Relaxed surfaces of Cu2ZnSiTeSe3 (Cm)

Miller indices refer to the conventional cell with roughly a = 8.1 Å, b = 8.0 Å, c = 6.9 Å, beta = 125.0°. A slab's termination, or an adsorbate's site, needn't be the most stable one. Unless it was free, the lattice is the bulk crystal's, which may come from another functional.

A (111) slab (8 Cu, 12 Se, 4 Si, 4 Te and 4 Zn atoms), relaxed in r2SCAN with the first 12 atoms held:
32
Lattice="5.6376 0 0 2.7749 10.1323 0 0 0 26.3131" pbc="T T F"
Se 2.899 0.8 11.112
Cu 7.106 9.027 11.426
Te 5.543 7.067 11.819
Zn 1.427 4.967 12.244
Se 5.533 3.01 12.594
Cu 1.317 1.096 12.903
Se 2.813 9.253 13.41
Si 4.114 7.396 13.868
Se 2.842 5.482 14.252
Cu 4.274 3.577 14.567
Te 2.711 1.617 14.959
Zn 7.008 9.649 15.384
Se 5.562 9.779 7.264
Se 5.795 6.062 7.641
Si 6.456 8.075 8.29
Te 5.407 2.312 8.531
Cu 6.791 4.367 8.901
Zn 1.397 0.378 9.118
Se 2.731 8.336 9.489
Cu 4.466 6.553 9.568
Se 2.974 4.63 10.31
Si 4.194 2.686 10.696
Se 5.57 7.607 15.672
Cu 1.664 5.829 16.353
Se 5.658 3.885 16.516
Si 1.203 1.94 16.969
Cu 3.836 7.769 17.196
Se 2.877 10.036 17.35
Zn 3.663 4.256 17.932
Cu 3.984 0.923 18.306
Te 2.52 6.366 18.69
Se 2.36 2.34 18.915
